Relaxed structures from a DFT study of Ga on Os's site at the I2 stacking fault on (0001) in Os (P63/mmc)

They can include metastable forms and reference structures, such as a clean host or a free molecule. Learned potentials proposed many of the starting structures, and made any amorphous part.

A guest at one site (GaOs143), relaxed in r2SCAN:
144
Lattice="8.2144 -4.7426 0 0 9.4852 0 -1.3691 -0.7904 25.9871" pbc="T T T"
Os 6.845 -3.953 2.112
Os 2.737 -1.581 2.109
Os 5.476 -1.582 2.116
Os 1.368 0.79 2.127
Os 4.106 0.79 2.112
Os 6.844 0.79 2.116
Os -0.001 3.161 2.109
Os 2.737 3.161 2.112
Os 5.475 3.161 2.114
Os 1.368 5.534 2.116
Os 4.106 5.532 2.116
Os 0 7.905 2.112
Os 4.107 -2.372 4.274
Os 6.845 -2.371 4.284
Os -0.001 0 4.272
Os 2.739 -0.001 4.273
Os 5.476 -0.001 4.273
Os 1.369 2.372 4.273
Os 4.106 2.371 4.285
Os 6.844 2.371 4.274
Os -0.001 4.743 4.274
Os 2.738 4.743 4.273
Os 5.475 4.742 4.274
Os 1.369 7.113 4.284
Os 6.847 -3.953 6.437
Os 2.74 -1.578 6.436
Os 1.369 0.79 6.444
Os 4.107 0.789 6.438
Os 6.846 0.791 6.439
Os 0.003 3.162 6.436
Os 2.736 3.162 6.438
Os 5.473 3.16 6.449
Os 4.108 5.534 6.439
Os 0 7.907 6.437
Os 5.482 -1.584 6.451
Os 1.369 5.539 6.451
Os 4.11 -2.371 8.576
Os 6.861 -2.379 8.594
Os 0.004 0.002 8.569
Os 2.737 0.002 8.57
Os 5.479 0 8.575
Os 1.371 2.369 8.57
Os 4.095 2.364 8.593
Os 6.845 2.372 8.575
Os 0.002 4.744 8.576
Os 2.74 4.745 8.575
Os 5.477 4.742 8.575
Os 1.37 7.131 8.594
Os 5.471 -1.582 10.742
Os 6.841 0.788 10.734
Os 5.476 3.162 10.741
Os 1.365 5.529 10.742
Os 4.103 5.531 10.734
Os 6.774 -3.972 10.755
Os 2.785 -1.631 10.754
Ga 1.369 0.79 10.815
Os 4.171 0.771 10.756
Os -0.02 3.227 10.754
Os 2.753 3.227 10.756
Os -0.052 7.853 10.755
Os 5.509 -3.146 13.003
Os 1.371 -0.838 13.028
Os 4.092 -0.78 12.985
Os 6.85 -0.817 13.002
Os -0.04 1.606 13.028
Os 2.784 1.607 13.027
Os 5.452 1.594 13.002
Os 1.37 3.934 12.985
Os 4.106 3.924 13.002
Os 6.865 3.964 12.987
Os 0.03 6.344 13.003
Os 2.717 6.341 13.002
Os 4.107 -2.373 15.164
Os 6.845 -2.371 15.156
Os 0.001 0 15.162
Os 2.735 0.001 15.161
Os 5.476 -0.001 15.166
Os 1.368 2.369 15.161
Os 4.106 2.371 15.157
Os 6.843 2.369 15.165
Os -0.002 4.743 15.164
Os 2.737 4.743 15.166
Os 5.473 4.741 15.165
Os 1.369 7.114 15.156
Os 5.475 -3.162 17.304
Os 1.368 -0.79 17.307
Os 4.106 -0.79 17.297
Os 6.845 -0.79 17.303
Os 0 1.58 17.307
Os 2.736 1.58 17.308
Os 5.476 1.58 17.303
Os 1.369 3.951 17.297
Os 4.107 3.953 17.303
Os 6.847 3.953 17.296
Os -0.001 6.323 17.304
Os 2.738 6.323 17.303
Os 4.109 -2.371 19.473
Os 6.846 -2.371 19.467
Os -0.001 0 19.474
Os 2.74 0 19.471
Os 5.476 0 19.474
Os 1.37 2.372 19.471
Os 4.108 2.372 19.467
Os 6.846 2.372 19.472
Os 0.001 4.744 19.473
Os 2.738 4.743 19.474
Os 5.477 4.742 19.472
Os 1.369 7.114 19.467
Os 5.477 -3.162 21.633
Os 1.37 -0.79 21.632
Os 4.108 -0.79 21.627
Os 6.846 -0.79 21.631
Os 0.001 1.581 21.632
Os 2.738 1.581 21.634
Os 5.477 1.581 21.63
Os 1.37 3.953 21.627
Os 4.107 3.953 21.63
Os 6.846 3.953 21.628
Os 0 6.324 21.633
Os 2.739 6.324 21.631
Os 4.107 -2.371 23.788
Os 6.845 -2.371 23.783
Os -0.001 0 23.792
Os 2.739 0 23.785
Os 5.476 0 23.788
Os 1.369 2.372 23.785
Os 4.107 2.371 23.783
Os 6.845 2.371 23.786
Os 0 4.743 23.788
Os 2.738 4.742 23.788
Os 5.476 4.742 23.786
Os 1.369 7.113 23.783
Os 5.476 -3.163 25.948
Os 1.369 -0.791 25.943
Os 4.107 -0.79 25.946
Os 6.845 -0.791 25.948
Os 0 1.581 25.943
Os 2.737 1.58 25.949
Os 5.476 1.581 25.947
Os 1.369 3.952 25.946
Os 4.107 3.952 25.947
Os 6.846 3.952 25.941
Os -0.001 6.324 25.948
Os 2.738 6.323 25.948

A guest at one site (GaOs143), relaxed in r2SCAN:
144
Lattice="8.2144 -4.7426 0 0 9.4852 0 -1.3691 -0.7904 25.9871" pbc="T T T"
Os 6.844 -3.952 2.113
Os 2.736 -1.58 2.123
Os 5.475 -1.581 2.112
Os 1.37 0.791 2.112
Os 4.107 0.791 2.112
Os 6.845 0.79 2.11
Os 0 3.159 2.123
Os 2.738 3.161 2.112
Os 5.478 3.163 2.125
Os 1.368 5.533 2.112
Os 4.107 5.533 2.11
Os 0 7.903 2.113
Os 4.104 -2.37 4.28
Os 6.844 -2.367 4.266
Os -0.001 0 4.288
Os 2.742 0 4.267
Os 5.476 0 4.272
Os 1.371 2.375 4.267
Os 4.109 2.372 4.278
Os 6.843 2.367 4.268
Os -0.001 4.74 4.28
Os 2.738 4.742 4.272
Os 5.471 4.743 4.268
Os 1.372 7.111 4.266
Os 6.847 -3.954 6.405
Os 2.731 -1.576 6.442
Os 5.475 -1.579 6.44
Os 1.369 0.791 6.405
Os 4.109 0.79 6.44
Os 6.844 0.789 6.44
Os 0 3.153 6.442
Os 2.739 3.163 6.44
Os 5.486 3.167 6.443
Os 1.371 5.531 6.44
Os 4.105 5.533 6.44
Os -0.001 7.906 6.405
Os 4.107 -2.37 8.58
Os 6.85 -2.355 8.584
Ga 0 0 8.638
Os 2.751 -0.012 8.585
Os 5.477 0.001 8.584
Os 1.365 2.388 8.585
Os 4.109 2.373 8.579
Os 6.831 2.368 8.585
Os 0.001 4.742 8.58
Os 2.739 4.743 8.584
Os 5.466 4.732 8.585
Os 1.386 7.11 8.584
Os 2.72 -1.579 10.737
Os 5.471 -1.602 10.745
Os 4.09 0.805 10.746
Os 6.861 0.794 10.746
Os -0.007 3.145 10.737
Os 2.742 3.14 10.746
Os 5.48 3.164 10.737
Os 1.349 5.539 10.745
Os 4.118 5.545 10.746
Os 6.789 -3.922 10.809
Os 1.423 0.821 10.81
Os -0.002 7.84 10.809
Os 5.482 -3.167 12.977
Os 1.354 -0.777 12.994
Os 4.129 -0.783 13.011
Os 6.837 -0.773 13.01
Os 0.004 1.561 12.994
Os 2.726 1.574 12.975
Os 5.477 1.565 13.009
Os 1.386 3.967 13.011
Os 4.094 3.961 13.009
Os 6.865 3.964 13.001
Os -0.002 6.331 12.977
Os 2.749 6.308 13.01
Os 4.101 -2.368 15.167
Os 6.841 -2.372 15.167
Os -0.001 0 15.168
Os 2.738 0 15.166
Os 5.475 -0.001 15.159
Os 1.369 2.372 15.166
Os 4.111 2.373 15.169
Os 6.845 2.37 15.166
Os -0.001 4.736 15.167
Os 2.737 4.742 15.159
Os 5.475 4.744 15.166
Os 1.367 7.11 15.167
Os 5.476 -3.161 17.3
Os 1.37 -0.792 17.303
Os 4.106 -0.79 17.31
Os 6.845 -0.792 17.308
Os -0.001 1.582 17.303
Os 2.738 1.581 17.298
Os 5.476 1.581 17.306
Os 1.369 3.951 17.31
Os 4.107 3.952 17.306
Os 6.843 3.951 17.307
Os 0 6.322 17.3
Os 2.737 6.323 17.308
Os 4.108 -2.371 19.472
Os 6.846 -2.372 19.475
Os 0 0 19.468
Os 2.738 0.002 19.471
Os 5.477 0 19.463
Os 1.371 2.37 19.471
Os 4.109 2.372 19.474
Os 6.846 2.373 19.472
Os 0 4.743 19.472
Os 2.739 4.743 19.463
Os 5.478 4.743 19.472
Os 1.369 7.115 19.475
Os 5.477 -3.161 21.628
Os 1.37 -0.79 21.631
Os 4.108 -0.79 21.633
Os 6.846 -0.79 21.632
Os 0.001 1.581 21.631
Os 2.739 1.581 21.628
Os 5.477 1.581 21.631
Os 1.37 3.953 21.633
Os 4.108 3.953 21.631
Os 6.846 3.953 21.641
Os 0.001 6.324 21.628
Os 2.738 6.324 21.632
Os 4.107 -2.371 23.787
Os 6.845 -2.371 23.789
Os 0.001 0.001 23.78
Os 2.738 0.001 23.786
Os 5.476 0 23.783
Os 1.37 2.371 23.786
Os 4.108 2.372 23.79
Os 6.846 2.371 23.783
Os 0 4.742 23.787
Os 2.738 4.743 23.783
Os 5.476 4.743 23.783
Os 1.369 7.114 23.789
Os 5.477 -3.162 25.94
Os 1.368 -0.791 25.94
Os 4.107 -0.79 25.947
Os 6.845 -0.791 25.946
Os -0.001 1.58 25.94
Os 2.739 1.581 25.944
Os 5.476 1.582 25.941
Os 1.369 3.952 25.947
Os 4.108 3.951 25.941
Os 0 6.324 25.94
Os 2.737 6.324 25.946
Os 6.846 3.952 25.955

A guest at one site (GaOs143), relaxed in r2SCAN:
144
Lattice="8.2144 -4.7426 0 0 9.4852 0 -1.3691 -0.7904 25.9871" pbc="T T T"
Os 6.841 -3.952 2.109
Os 2.738 -1.585 2.108
Os 5.478 -1.582 2.117
Os 1.368 0.79 2.127
Os 4.111 0.791 2.108
Os 6.844 0.79 2.111
Os -0.004 3.164 2.108
Os 2.741 3.165 2.108
Os 5.474 3.16 2.115
Os 1.369 5.535 2.117
Os 4.107 5.532 2.111
Os -0.002 7.9 2.109
Os -0.006 -0.004 4.24
Os 2.744 -0.003 4.239
Os 1.369 2.377 4.239
Os 4.109 -2.37 4.271
Os 6.849 -2.374 4.278
Os 5.475 -0.003 4.272
Os 4.103 2.369 4.278
Os 6.842 2.373 4.271
Os 0.002 4.743 4.271
Os 2.735 4.743 4.272
Os 5.477 4.739 4.271
Os 1.369 7.119 4.278
Os 6.827 -3.943 6.444
Os 2.741 -1.603 6.445
Os 5.475 -1.58 6.445
Ga 1.37 0.791 6.42
Os 4.126 0.8 6.444
Os 6.846 0.791 6.444
Os -0.017 3.175 6.445
Os 2.756 3.173 6.444
Os 5.478 3.163 6.447
Os 1.369 5.532 6.445
Os 4.108 5.533 6.444
Os -0.001 7.884 6.444
Os 4.112 -2.372 8.589
Os 6.852 -2.373 8.582
Os 0.003 0.002 8.617
Os 2.736 0.004 8.617
Os 5.48 -0.002 8.589
Os 1.371 2.367 8.617
Os 4.104 2.37 8.582
Os 6.843 2.371 8.59
Os 0.002 4.747 8.589
Os 2.739 4.747 8.589
Os 5.475 4.741 8.59
Os 1.371 7.12 8.582
Os 5.464 -1.577 10.742
Os 1.362 0.787 10.726
Os 5.482 3.165 10.746
Os 1.367 5.52 10.742
Os 6.837 -3.974 10.757
Os 2.754 -1.576 10.758
Os 4.112 0.767 10.755
Os 6.839 0.787 10.752
Os 0.012 3.173 10.758
Os 2.72 3.177 10.755
Os 4.101 5.529 10.752
Os -0.023 7.908 10.757
Os 5.49 -3.157 13.003
Os 1.373 -0.807 13.009
Os 4.105 -0.787 12.999
Os 6.853 -0.797 13.001
Os -0.013 1.593 13.009
Os 2.758 1.593 13.011
Os 5.469 1.585 13
Os 1.371 3.949 12.999
Os 4.108 3.944 13
Os 6.851 3.956 13
Os 0.011 6.333 13.003
Os 2.736 6.333 13.001
Os 4.106 -2.373 15.166
Os 6.844 -2.372 15.164
Os 0.001 0 15.164
Os 2.736 0 15.161
Os 5.477 -0.001 15.167
Os 1.368 2.37 15.161
Os 4.107 2.371 15.165
Os 6.844 2.369 15.165
Os -0.002 4.743 15.166
Os 2.737 4.743 15.167
Os 5.473 4.742 15.165
Os 1.368 7.113 15.164
Os 5.476 -3.163 17.304
Os 1.368 -0.79 17.304
Os 4.106 -0.791 17.301
Os 6.845 -0.79 17.304
Os 0 1.58 17.304
Os 2.736 1.58 17.304
Os 5.476 1.58 17.303
Os 1.369 3.951 17.301
Os 4.106 3.953 17.303
Os 6.846 3.953 17.301
Os -0.001 6.324 17.304
Os 2.738 6.323 17.304
Os 4.109 -2.37 19.472
Os 6.846 -2.371 19.47
Os 0 0 19.479
Os 2.739 0 19.47
Os 5.476 0 19.472
Os 1.37 2.372 19.47
Os 4.108 2.372 19.469
Os 6.845 2.372 19.471
Os 0.002 4.743 19.472
Os 2.738 4.743 19.472
Os 5.477 4.742 19.471
Os 1.37 7.114 19.47
Os 5.476 -3.162 21.631
Os 1.37 -0.79 21.629
Os 4.108 -0.791 21.63
Os 6.846 -0.79 21.63
Os 0.001 1.581 21.629
Os 2.739 1.581 21.632
Os 5.477 1.582 21.63
Os 1.369 3.953 21.63
Os 4.108 3.952 21.63
Os 6.846 3.953 21.628
Os 0 6.323 21.631
Os 2.739 6.324 21.63
Os 4.108 -2.372 23.785
Os 6.845 -2.372 23.78
Os 0 0 23.795
Os 2.738 0.001 23.781
Os 5.476 0 23.786
Os 1.37 2.37 23.781
Os 4.107 2.371 23.784
Os 6.846 2.372 23.781
Os 0 4.743 23.785
Os 2.738 4.743 23.786
Os 5.477 4.743 23.781
Os 1.369 7.114 23.78
Os 1.37 -0.791 25.944
Os 4.107 -0.791 25.944
Os 6.845 -0.79 25.945
Os 0 1.582 25.944
Os 5.476 1.581 25.944
Os 1.368 3.952 25.944
Os 4.107 3.952 25.944
Os 6.844 3.951 25.944
Os 2.738 6.323 25.945
Os 5.477 -3.163 25.951
Os 2.737 1.58 25.952
Os 0 6.324 25.951

A guest at one site (GaOs143), relaxed in r2SCAN:
144
Lattice="8.2144 -4.7426 0 0 9.4852 0 -1.3691 -0.7904 25.9871" pbc="T T T"
Os 6.826 -3.943 2.116
Os 2.739 -1.603 2.116
Os 5.473 -1.58 2.115
Ga 1.369 0.79 2.121
Os 4.126 0.8 2.116
Os 6.845 0.79 2.116
Os -0.019 3.173 2.116
Os 2.755 3.173 2.116
Os 5.478 3.163 2.115
Os 1.369 5.53 2.115
Os 4.107 5.533 2.116
Os -0.002 7.883 2.116
Os 4.108 -2.37 4.28
Os 6.851 -2.374 4.271
Os -0.006 -0.003 4.314
Os 2.743 -0.003 4.314
Os 5.476 -0.002 4.281
Os 1.369 2.377 4.314
Os 4.102 2.368 4.271
Os 6.843 2.372 4.281
Os 0.001 4.743 4.28
Os 2.736 4.743 4.281
Os 5.476 4.74 4.281
Os 1.369 7.12 4.271
Os 5.48 -1.583 6.441
Os 1.369 0.79 6.432
Os 6.846 0.791 6.449
Os 5.474 3.16 6.443
Os 1.369 5.537 6.441
Os 4.108 5.534 6.449
Os 6.842 -3.95 6.452
Os 2.739 -1.585 6.453
Os 4.111 0.793 6.452
Os -0.003 3.164 6.453
Os 2.742 3.164 6.452
Os 0 7.9 6.452
Os 4.109 -2.371 8.587
Os 6.846 -2.371 8.581
Os 0 0 8.587
Os 2.74 0 8.588
Os 5.477 0.001 8.588
Os 1.37 2.373 8.588
Os 4.108 2.372 8.581
Os 6.847 2.372 8.587
Os 0.001 4.744 8.587
Os 2.739 4.743 8.588
Os 5.477 4.743 8.587
Os 1.37 7.114 8.581
Os 5.469 -1.578 10.747
Os 1.363 0.787 10.733
Os 6.839 0.787 10.745
Os 5.477 3.162 10.75
Os 1.368 5.526 10.747
Os 4.101 5.53 10.745
Os 6.844 -3.961 10.754
Os 2.74 -1.58 10.755
Os 4.106 0.782 10.754
Os 0.002 3.163 10.755
Os 2.731 3.165 10.754
Os -0.009 7.908 10.754
Os 5.486 -3.16 13.004
Os 1.377 -0.798 13.002
Os 4.107 -0.789 12.996
Os 6.852 -0.795 13.001
Os -0.002 1.591 13.002
Os 2.745 1.585 13.005
Os 5.475 1.588 12.999
Os 4.112 3.947 12.999
Os 1.37 3.952 12.996
Os 6.845 3.952 12.996
Os 0.007 6.33 13.004
Os 2.737 6.332 13.001
Os 4.107 -2.373 15.161
Os 6.845 -2.372 15.161
Os -0.001 -0.001 15.167
Os 2.737 0 15.161
Os 5.475 -0.001 15.162
Os 1.369 2.37 15.161
Os 4.106 2.37 15.162
Os 6.845 2.37 15.161
Os -0.001 4.743 15.161
Os 2.737 4.742 15.162
Os 5.475 4.743 15.161
Os 1.368 7.114 15.161
Os 5.475 -3.163 17.304
Os 1.368 -0.79 17.299
Os 4.107 -0.791 17.3
Os 6.844 -0.79 17.302
Os 0 1.58 17.299
Os 2.737 1.58 17.304
Os 5.476 1.58 17.301
Os 1.368 3.952 17.3
Os 4.106 3.953 17.301
Os 6.845 3.952 17.298
Os -0.001 6.323 17.304
Os 2.738 6.322 17.302
Os 4.108 -2.371 19.469
Os 6.846 -2.372 19.464
Os 0 0 19.482
Os 2.738 0.001 19.464
Os 5.477 0 19.472
Os 1.37 2.37 19.464
Os 4.107 2.371 19.467
Os 6.847 2.373 19.465
Os 0.001 4.744 19.469
Os 2.739 4.743 19.472
Os 5.478 4.743 19.465
Os 1.369 7.114 19.464
Os 5.477 -3.162 21.637
Os 1.371 -0.791 21.628
Os 4.108 -0.79 21.627
Os 6.846 -0.79 21.628
Os 0.001 1.583 21.628
Os 2.738 1.581 21.638
Os 5.477 1.581 21.627
Os 1.37 3.953 21.627
Os 4.108 3.953 21.627
Os 6.845 3.952 21.628
Os 0.001 6.324 21.637
Os 2.739 6.323 21.628
Os 4.11 -2.372 23.789
Os 6.843 -2.369 23.777
Os 0 0 23.797
Os 2.742 0.001 23.778
Os 5.476 0 23.784
Os 1.372 2.375 23.778
Os 4.105 2.37 23.787
Os 6.844 2.368 23.778
Os 0 4.745 23.789
Os 2.738 4.743 23.784
Os 5.473 4.743 23.778
Os 1.37 7.11 23.777
Os 2.74 -3.161 25.943
Os 1.373 -0.792 25.91
Os 4.107 -0.792 25.943
Os 0.001 1.585 25.91
Os 5.474 1.582 25.942
Os -1.367 3.953 25.943
Os 1.368 3.953 25.943
Os 4.107 3.95 25.942
Os 6.842 3.95 25.911
Os 5.482 -3.165 25.95
Os 2.733 1.578 25.95
Os 0 6.33 25.95

A guest at one site (GaOs143), relaxed in r2SCAN:
144
Lattice="8.2144 -4.7426 0 0 9.4852 0 -1.3691 -0.7904 25.9871" pbc="T T T"
Os 2.732 -1.579 2.111
Os 5.473 -1.583 2.12
Os 4.106 0.793 2.121
Os 6.847 0.789 2.121
Os -0.001 3.155 2.111
Os 2.74 3.159 2.121
Os 5.48 3.164 2.112
Os 1.366 5.531 2.12
Os 4.106 5.535 2.121
Os 6.84 -3.951 2.152
Os 1.372 0.792 2.151
Os -0.002 7.899 2.152
Os 4.104 -2.37 4.273
Os 6.844 -2.368 4.286
Os -0.001 0 4.262
Os 2.742 -0.001 4.284
Os 5.475 0 4.278
Os 1.37 2.375 4.284
Os 4.109 2.372 4.276
Os 6.842 2.367 4.285
Os -0.001 4.739 4.273
Os 2.737 4.742 4.278
Os 5.471 4.742 4.285
Os 1.371 7.111 4.286
Os 6.845 -3.952 6.447
Os 2.738 -1.58 6.439
Os 5.477 -1.579 6.447
Os 1.37 0.791 6.448
Os 4.108 0.79 6.447
Os 6.845 0.791 6.448
Os 0 3.162 6.439
Os 2.738 3.163 6.447
Os 5.477 3.162 6.439
Os 1.371 5.533 6.447
Os 4.107 5.533 6.448
Os 0 7.903 6.447
Os 4.107 -2.37 8.587
Os 6.846 -2.371 8.591
Os 0.001 0.001 8.577
Os 2.739 0 8.59
Os 5.477 0 8.585
Os 1.369 2.372 8.59
Os 4.109 2.372 8.587
Os 6.846 2.373 8.59
Os 0.001 4.742 8.587
Os 2.739 4.743 8.585
Os 5.478 4.742 8.59
Os 1.37 7.115 8.591
Os 6.838 -3.949 10.749
Os 2.731 -1.584 10.743
Os 5.474 -1.584 10.745
Os 4.103 0.791 10.746
Os 6.844 0.79 10.748
Os -0.006 3.157 10.743
Os 2.736 3.158 10.746
Os 5.469 3.158 10.743
Os 1.365 5.533 10.745
Os 4.107 5.532 10.748
Os -0.001 7.897 10.749
Os 1.368 0.79 10.753
Os 5.478 -3.161 12.998
Os 1.371 -0.785 12.999
Os 4.113 -0.786 13.003
Os 6.847 -0.784 13.002
Os 0.006 1.58 12.999
Os 2.737 1.58 12.998
Os 5.482 1.58 13
Os 1.375 3.955 13.003
Os 4.109 3.958 13
Os 6.852 3.956 13.012
Os 0.001 6.324 12.998
Os 2.745 6.322 13.002
Os 4.106 -2.371 15.162
Os 6.844 -2.371 15.162
Os -0.001 -0.001 15.158
Os 2.738 0 15.161
Os 5.475 -0.001 15.161
Os 1.368 2.371 15.161
Os 4.107 2.371 15.163
Os 6.845 2.371 15.158
Os -0.001 4.741 15.162
Os 2.737 4.742 15.161
Os 5.476 4.742 15.158
Os 1.368 7.113 15.162
Os 5.477 -3.162 17.296
Os 1.368 -0.791 17.296
Os 4.107 -0.791 17.301
Os 6.845 -0.792 17.301
Os -0.001 1.58 17.296
Os 2.739 1.581 17.299
Os 5.476 1.582 17.296
Os 1.369 3.952 17.301
Os 4.107 3.951 17.296
Os 6.846 3.952 17.311
Os 0 6.324 17.296
Os 2.737 6.324 17.301
Os 4.108 -2.371 19.469
Os 6.846 -2.373 19.477
Os 0.003 0.002 19.467
Os 2.739 0.001 19.468
Os 5.477 0.001 19.468
Os 1.371 2.371 19.468
Os 4.11 2.373 19.478
Os 6.846 2.369 19.467
Os 0.001 4.743 19.469
Os 2.739 4.743 19.468
Os 5.475 4.744 19.467
Os 1.368 7.115 19.477
Os 5.477 -3.158 21.623
Os 1.374 -0.791 21.623
Os 4.108 -0.79 21.626
Os 6.846 -0.793 21.634
Os 0.002 1.585 21.623
Os 2.741 1.582 21.633
Os 5.475 1.578 21.624
Os 1.37 3.953 21.626
Os 4.104 3.952 21.624
Os 6.847 3.953 21.64
Os 0.004 6.322 21.623
Os 2.736 6.325 21.634
Os 4.105 -2.371 23.781
Os 6.845 -2.378 23.79
Os 0.003 0.002 23.752
Os 2.74 0.002 23.781
Os 5.477 -0.002 23.781
Os 1.371 2.372 23.781
Os 4.113 2.375 23.789
Os 6.845 2.369 23.751
Os -0.001 4.741 23.781
Os 2.737 4.744 23.781
Os 5.474 4.743 23.751
Os 1.363 7.117 23.79
Os 5.474 -3.139 25.946
Os 1.389 -0.8 25.946
Os 4.107 -0.79 25.948
Os 6.845 -0.788 25.947
Os 0.002 1.603 25.946
Os 2.736 1.58 25.947
Os 5.458 1.568 25.947
Os 4.087 3.942 25.947
Os 1.369 3.952 25.948
Os 0.018 6.31 25.946
Os 2.74 6.322 25.947
Ga 6.845 3.952 25.95
